Relaxed structures: P42/mnm RuO2(110) on Cmcm CaTi2O4(001)

3 cells of RuO2(110) on 4 of CaTi2O4(001), with [1-10] along [100]; the film is strained by +4.0% and −2.8% in the plane and −1.0% along its normal. The learned potential PET-MAD placed the film on the substrate, for up to three pairs of terminations. DFT then relaxed up to 6 Å on each side of the interface, with the rest of the substrate held and the rest of the film rigid, and the same atoms of each slab alone.

The interface (12 Ca, 96 O, 24 Ru and 24 Ti atoms), relaxed in r2SCAN+rVV10:
156
Lattice="-6.1402 0 0 0 -9.6996 0 0 0 40.32" pbc="T T F"
O -3.072 -7.186 6.604
O -0.002 -7.186 6.604
O -4.607 -2.336 6.604
O -1.537 -2.336 6.604
Ti -4.606 -8.321 7.183
Ti -1.536 -8.321 7.183
Ti -3.071 -3.471 7.183
Ti -0.001 -3.471 7.183
O -3.071 -9.604 7.681
O -0.001 -9.604 7.681
O -4.606 -4.754 7.681
O -1.536 -4.754 7.681
Ti -6.138 -6.003 8.224
Ti -3.068 -6.003 8.224
Ti -4.603 -1.153 8.224
Ti -1.533 -1.153 8.224
O -4.605 -7.406 8.789
O -1.535 -7.406 8.789
O -3.07 -2.556 8.789
O 0 -2.556 8.789
O -3.071 -5.445 10.133
O -0.001 -5.445 10.133
O -4.606 -0.595 10.133
O -1.536 -0.595 10.133
Ca -6.139 -8.556 10.17
Ca -3.069 -8.556 10.17
Ca -4.604 -3.706 10.17
Ca -1.534 -3.706 10.17
O -4.605 -7.438 11.56
O -1.535 -7.438 11.56
O -3.07 -2.589 11.56
O 0 -2.589 11.56
Ti -3.07 -6.05 11.989
Ti 0 -6.05 11.989
Ti -4.605 -1.2 11.989
Ti -1.535 -1.2 11.989
O -4.605 -4.85 12.631
O -1.535 -4.85 12.631
O -3.07 0 12.631
O 0 0 12.631
Ti -4.605 -8.499 13.274
Ti -1.535 -8.499 13.274
Ti -3.07 -3.65 13.274
Ti 0 -3.65 13.274
O -3.07 -7.111 13.703
O 0 -7.111 13.703
O -4.605 -2.261 13.703
O -1.535 -2.261 13.703
O -4.605 -9.106 15.138
O -1.535 -9.106 15.138
Ca -4.605 -6.021 15.138
Ca -1.535 -6.021 15.138
O -3.07 -4.256 15.138
O 0 -4.256 15.138
Ca -3.07 -1.171 15.138
Ca 0 -1.171 15.138
O -3.051 -7.186 16.512
O -0.004 -7.164 16.54
O -4.603 -2.319 16.543
O -1.535 -2.313 16.545
Ti -4.612 -8.497 16.991
Ti -1.516 -8.497 16.978
Ti -3.049 -3.616 16.986
Ti -0.014 -3.629 16.991
O -1.527 -4.943 17.435
O -0.025 -0.102 17.436
O -4.603 -4.906 17.514
O -3.038 -0.072 17.508
Ti -3.05 -6.11 18.283
Ti -0.013 -6.046 18.308
Ti -4.611 -1.173 18.323
Ti -1.518 -1.263 18.402
O -1.522 -7.468 18.704
O -4.59 -7.44 18.684
O -3.066 -2.569 18.717
O -0.013 -2.628 18.744
O -2.974 -5.256 19.773
O -4.722 -0.309 19.826
O -1.404 -0.358 19.87
O -6.124 -5.468 19.982
Ca -4.564 -3.784 20.172
Ca -3.03 -8.564 20.439
Ca -6.126 -8.34 20.424
Ca -1.546 -3.915 20.797
O -3.347 -3.487 21.942
O -3.356 -6.867 21.97
O -3.255 -0.294 22.086
O -1.156 -8.359 22.554
O -1.197 -5.111 22.919
O -1.179 -1.95 22.944
Ru -3.094 -8.393 23.243
Ru -3.145 -5.191 23.186
Ru -3.112 -1.888 23.224
O -5.004 -8.386 23.346
Ru -0.017 -6.729 23.257
Ru -6.127 -3.496 23.345
Ru -0.02 -0.315 23.257
O -5.013 -5.149 23.367
O -4.998 -1.889 23.396
O -3.051 -6.757 24.397
O -3.068 -3.556 24.375
O -3.024 -0.315 24.434
O -0.198 -6.796 25.135
O -0.198 -0.307 25.136
O -0.226 -3.578 25.201
O -4.4 -8.402 26.289
Ru -0.167 -8.407 26.322
Ru -3.23 -6.782 26.327
O -4.409 -5.17 26.287
Ru -0.178 -5.18 26.347
Ru -3.237 -3.557 26.309
O -4.408 -1.94 26.286
Ru -0.176 -1.937 26.349
Ru -3.23 -0.321 26.338
O -2.063 -8.399 26.36
O -2.073 -5.169 26.367
O -2.072 -1.944 26.364
O -0.167 -6.79 27.54
O -0.167 -3.557 27.54
O -0.167 -0.324 27.54
O -3.242 -6.789 28.262
O -3.242 -3.556 28.262
O -3.242 -0.323 28.262
O -5.147 -8.405 29.47
Ru -3.242 -8.407 29.455
O -1.336 -8.405 29.466
Ru -0.171 -6.79 29.48
O -5.147 -5.172 29.47
Ru -3.242 -5.174 29.455
O -1.336 -5.172 29.466
Ru -0.171 -3.556 29.48
O -5.147 -1.939 29.47
Ru -3.242 -1.94 29.455
O -1.336 -1.939 29.466
Ru -0.171 -0.323 29.48
O -3.242 -6.791 30.637
O -3.242 -3.558 30.637
O -3.242 -0.325 30.637
O -0.176 -6.792 31.407
O -0.176 -3.559 31.407
O -0.176 -0.326 31.407
Ru -3.246 -6.798 32.51
Ru -3.246 -3.564 32.51
Ru -3.246 -0.331 32.51
O -4.393 -8.414 32.64
O -2.099 -8.413 32.642
O -4.393 -5.181 32.64
O -2.099 -5.18 32.642
O -4.393 -1.948 32.64
O -2.099 -1.946 32.642
Ru -0.176 -8.409 32.676
Ru -0.176 -5.176 32.676
Ru -0.176 -1.943 32.676
O -0.178 -6.793 33.737
O -0.178 -3.559 33.737
O -0.178 -0.326 33.737

The strained slab of P42/mnm RuO2(110) alone (48 O and 24 Ru atoms), relaxed in r2SCAN+rVV10:
72
Lattice="-6.1402 0 0 0 -9.6996 0 0 0 25.6" pbc="T T F"
O -3.21 -6.774 6.97
O -3.21 -3.541 6.97
O -3.21 -0.308 6.97
Ru -3.209 -8.391 8.013
Ru -3.209 -5.158 8.013
Ru -3.209 -1.925 8.013
O -5.127 -8.391 8.094
O -1.29 -8.391 8.093
O -5.127 -5.158 8.094
O -1.29 -5.158 8.093
O -5.127 -1.925 8.094
O -1.29 -1.925 8.093
Ru -0.139 -6.775 8.214
Ru -0.139 -3.542 8.214
Ru -0.139 -0.308 8.214
O -3.208 -6.774 9.298
O -3.208 -3.541 9.298
O -3.208 -0.308 9.298
O -0.14 -6.774 10.075
O -0.14 -3.541 10.075
O -0.139 -0.308 10.075
O -4.375 -8.391 11.22
O -2.041 -8.391 11.222
Ru -3.209 -6.774 11.216
O -4.375 -5.157 11.22
O -2.041 -5.157 11.222
Ru -3.209 -3.541 11.216
O -4.375 -1.924 11.22
O -2.041 -1.924 11.223
Ru -3.208 -0.308 11.216
Ru -0.138 -8.391 11.253
Ru -0.138 -5.157 11.253
Ru -0.138 -1.924 11.253
O -0.137 -6.774 12.439
O -0.137 -3.541 12.439
O -0.137 -0.308 12.439
O -3.212 -6.773 13.162
O -3.212 -3.54 13.162
O -3.212 -0.306 13.162
O -5.118 -8.389 14.369
Ru -3.212 -8.39 14.354
O -1.307 -8.389 14.365
Ru -0.142 -6.773 14.379
O -5.118 -5.156 14.369
Ru -3.212 -5.157 14.354
O -1.307 -5.156 14.365
Ru -0.142 -3.54 14.379
O -5.118 -1.923 14.369
Ru -3.212 -1.924 14.354
O -1.307 -1.923 14.365
Ru -0.142 -0.307 14.379
O -3.213 -6.775 15.536
O -3.213 -3.542 15.536
O -3.213 -0.308 15.536
O -0.146 -6.776 16.306
O -0.146 -3.542 16.306
O -0.146 -0.309 16.306
Ru -3.217 -6.781 17.409
Ru -3.217 -3.548 17.409
Ru -3.217 -0.315 17.409
O -4.363 -8.398 17.539
O -2.07 -8.396 17.541
O -4.363 -5.165 17.539
O -2.07 -5.163 17.541
O -4.363 -1.931 17.539
O -2.07 -1.93 17.541
Ru -0.146 -8.393 17.576
Ru -0.146 -5.16 17.576
Ru -0.146 -1.926 17.576
O -0.148 -6.776 18.636
O -0.148 -3.543 18.636
O -0.148 -0.31 18.636

The interface (12 Ca, 96 O, 24 Ru and 24 Ti atoms), relaxed in r2SCAN+rVV10:
156
Lattice="-6.1402 0 0 0 -9.6996 0 0 0 40.32" pbc="T T F"
Ca -6.136 -8.654 6.743
Ca -3.066 -8.654 6.743
O -6.138 -5.354 6.716
O -3.068 -5.354 6.716
Ca -4.601 -3.805 6.743
Ca -1.531 -3.805 6.743
O -4.603 -0.504 6.716
O -1.533 -0.504 6.716
O -4.603 -7.455 7.98
O -1.533 -7.455 7.98
O -6.138 -2.606 7.98
O -3.068 -2.606 7.98
Ti -6.135 -6.047 8.426
Ti -3.065 -6.047 8.426
Ti -4.6 -1.197 8.426
Ti -1.53 -1.197 8.426
O -4.602 -4.851 9.12
O -1.532 -4.851 9.12
O -6.137 -0.001 9.12
O -3.067 -0.001 9.12
Ti -4.603 -8.494 9.762
Ti -1.533 -8.494 9.762
Ti -6.138 -3.644 9.762
Ti -3.068 -3.644 9.762
O -6.139 -7.114 10.162
O -3.069 -7.114 10.162
O -4.604 -2.264 10.162
O -1.534 -2.264 10.162
O -4.605 -9.106 11.591
O -1.535 -9.106 11.591
Ca -4.605 -6.021 11.591
Ca -1.535 -6.021 11.591
O -3.07 -4.256 11.591
O 0 -4.256 11.591
Ca -3.07 -1.171 11.591
Ca 0 -1.171 11.591
O -3.07 -7.111 13.026
O 0 -7.111 13.026
O -4.605 -2.261 13.026
O -1.535 -2.261 13.026
Ti -4.605 -8.499 13.455
Ti -1.535 -8.499 13.455
Ti -3.07 -3.65 13.455
Ti 0 -3.65 13.455
O -4.605 -4.85 14.098
O -1.535 -4.85 14.098
O -3.07 0 14.098
O 0 0 14.098
Ti -3.07 -6.05 14.74
Ti 0 -6.05 14.74
Ti -4.605 -1.2 14.74
Ti -1.535 -1.2 14.74
O -4.605 -7.438 15.169
O -1.535 -7.438 15.169
O -3.07 -2.589 15.169
O 0 -2.589 15.169
Ca -3.062 -8.523 16.617
Ca -0.038 -8.528 16.642
O -6.138 -5.415 16.583
O -3.072 -5.422 16.565
Ca -1.543 -3.669 16.593
O -4.609 -0.596 16.553
O -1.538 -0.59 16.558
Ca -4.571 -3.706 16.652
O -4.648 -7.398 17.946
O -1.552 -7.246 17.895
O -6.131 -2.605 17.94
O -3.006 -2.528 18.046
Ti -2.974 -6.081 18.5
Ti -0.093 -6.069 18.531
Ti -4.572 -1.202 18.459
Ti -1.604 -1.061 18.494
O -3.095 -9.593 18.836
O -0.003 -9.637 18.865
O -4.555 -4.745 19.023
O -1.59 -4.76 19.136
Ti -4.628 -8.452 19.497
Ti -6.131 -3.511 19.537
O -3.214 -7.184 19.962
Ti -2.973 -3.379 19.969
O -1.376 -2.15 19.987
O -4.648 -2.316 20.093
O -6.08 -7.149 20.161
Ti -1.646 -7.821 21.008
O -2.386 -9.417 21.677
O -2.656 -3.264 21.721
O -2.262 -6.386 21.974
O -0.521 -8.012 22.769
O -0.503 -4.711 22.932
O -0.506 -1.542 22.949
Ru -2.419 -1.514 23.02
Ru -5.492 -9.643 23.11
O -4.367 -7.985 23.099
Ru -5.494 -6.353 23.088
O -4.319 -4.776 23.119
Ru -2.418 -4.769 23.107
Ru -5.457 -3.117 23.118
O -4.314 -1.507 23.096
Ru -2.478 -7.991 23.191
O -2.444 -3.11 24.223
O -2.446 -9.651 24.253
O -2.426 -6.349 24.33
O -5.613 -9.598 24.991
O -5.62 -6.366 24.973
O -5.618 -3.149 24.997
Ru -2.532 -9.616 26.19
Ru -5.607 -7.985 26.174
O -3.705 -7.99 26.163
O -1.365 -7.992 26.198
Ru -2.535 -6.364 26.217
Ru -5.609 -4.757 26.18
O -3.706 -4.746 26.169
O -1.364 -4.746 26.207
Ru -2.532 -3.131 26.173
Ru -5.609 -1.521 26.185
O -3.707 -1.526 26.165
O -1.364 -1.524 26.201
O -5.607 -9.604 27.389
O -5.607 -6.371 27.389
O -5.607 -3.138 27.389
O -2.541 -9.603 28.112
O -2.541 -6.37 28.112
O -2.541 -3.137 28.112
Ru -5.611 -9.603 29.33
O -4.447 -7.986 29.32
Ru -2.542 -7.987 29.305
O -0.636 -7.986 29.316
Ru -5.611 -6.37 29.33
O -4.447 -4.753 29.32
Ru -2.542 -4.754 29.305
O -0.636 -4.753 29.316
Ru -5.611 -3.137 29.33
O -4.447 -1.52 29.32
Ru -2.542 -1.521 29.305
O -0.636 -1.52 29.316
O -2.542 -9.605 30.487
O -2.542 -6.372 30.487
O -2.542 -3.139 30.487
O -5.616 -9.606 31.257
O -5.616 -6.373 31.257
O -5.616 -3.139 31.257
Ru -2.546 -9.611 32.36
Ru -2.546 -6.378 32.36
Ru -2.546 -3.145 32.36
Ru -5.616 -7.99 32.526
O -3.692 -7.995 32.49
O -1.399 -7.993 32.492
Ru -5.616 -4.757 32.526
O -3.692 -4.762 32.49
O -1.399 -4.76 32.492
Ru -5.616 -1.524 32.526
O -3.692 -1.528 32.49
O -1.399 -1.527 32.492
O -5.618 -9.607 33.587
O -5.618 -6.373 33.587
O -5.618 -3.14 33.587
